Relaxed point defects in AgSSc3 (Pnma)

Each is one defect in a periodic cell, named by the atoms that it adds and removes. Nearby atoms may have rearranged, and its site needn't be the most stable one. Unless it was free, the lattice is the bulk crystal's, which may come from another functional.

One Ag vacancy (Ag11S12Sc36), relaxed in r2SCAN:
59
Lattice="6.995 0 -6.2344 0 -9.5616 0 0 -19.1232 -18.7032" pbc="T T T"
Sc 6.711 -26.294 -22.808
Sc 4.802 -23.357 -22.845
Sc 4.802 -19.671 -22.845
Ag 4.252 -26.294 -21.42
Sc 5.789 -18.485 -19.666
Sc 5.789 -14.981 -19.666
Sc 3.722 -21.514 -19.56
Ag 0.761 -26.294 -19.119
S 3.52 -23.896 -18.741
S 3.52 -19.131 -18.741
Ag 6.288 -21.514 -18.385
Sc 3.339 -16.733 -17.916
Sc 1.293 -23.366 -17.667
Sc 1.293 -19.661 -17.667
Sc 4.8 -19.666 -16.66
Sc 4.8 -13.8 -16.66
Sc 6.775 -16.733 -16.617
Ag 2.802 -21.514 -15.944
S 0.022 -23.967 -15.554
S 0.022 -19.06 -15.554
S 6.986 -19.098 -15.573
S 6.986 -14.368 -15.573
Ag 4.223 -16.733 -15.281
Sc 0.242 -21.514 -14.777
Sc 2.264 -18.57 -14.585
Sc 2.264 -14.895 -14.585
Sc 5.682 -14.924 -13.518
Sc 5.682 -8.98 -13.518
Sc 3.73 -11.952 -13.322
S 3.45 -19.11 -12.469
S 3.45 -14.356 -12.469
Ag 6.262 -11.952 -12.12
Sc 3.164 -16.733 -11.622
Sc 1.296 -19.749 -11.363
Sc 1.296 -13.717 -11.363
Sc 4.766 -13.802 -10.403
Sc 4.766 -10.102 -10.403
Sc 6.754 -7.171 -10.168
Ag 2.815 -11.952 -9.622
S 6.979 -9.569 -9.343
S 6.979 -4.774 -9.343
Ag 4.199 -7.171 -9.026
Sc 0.212 -11.952 -8.504
Sc 2.206 -14.909 -8.302
Sc 2.206 -8.995 -8.302
Sc 5.711 -9 -7.256
Sc 5.711 -5.343 -7.256
Sc 3.737 -11.952 -7.017
Ag 0.706 -7.171 -6.538
S 3.491 -9.555 -6.218
S 3.491 -4.788 -6.218
Ag 6.299 -2.39 -5.849
Sc 3.273 -7.171 -5.352
Sc 1.267 -10.115 -5.186
Sc 1.267 -4.228 -5.186
Ag 2.783 -2.39 -3.479
Sc 0.232 -2.39 -2.255
Sc 2.226 -9.009 -2.102
Sc 2.226 -5.333 -2.102
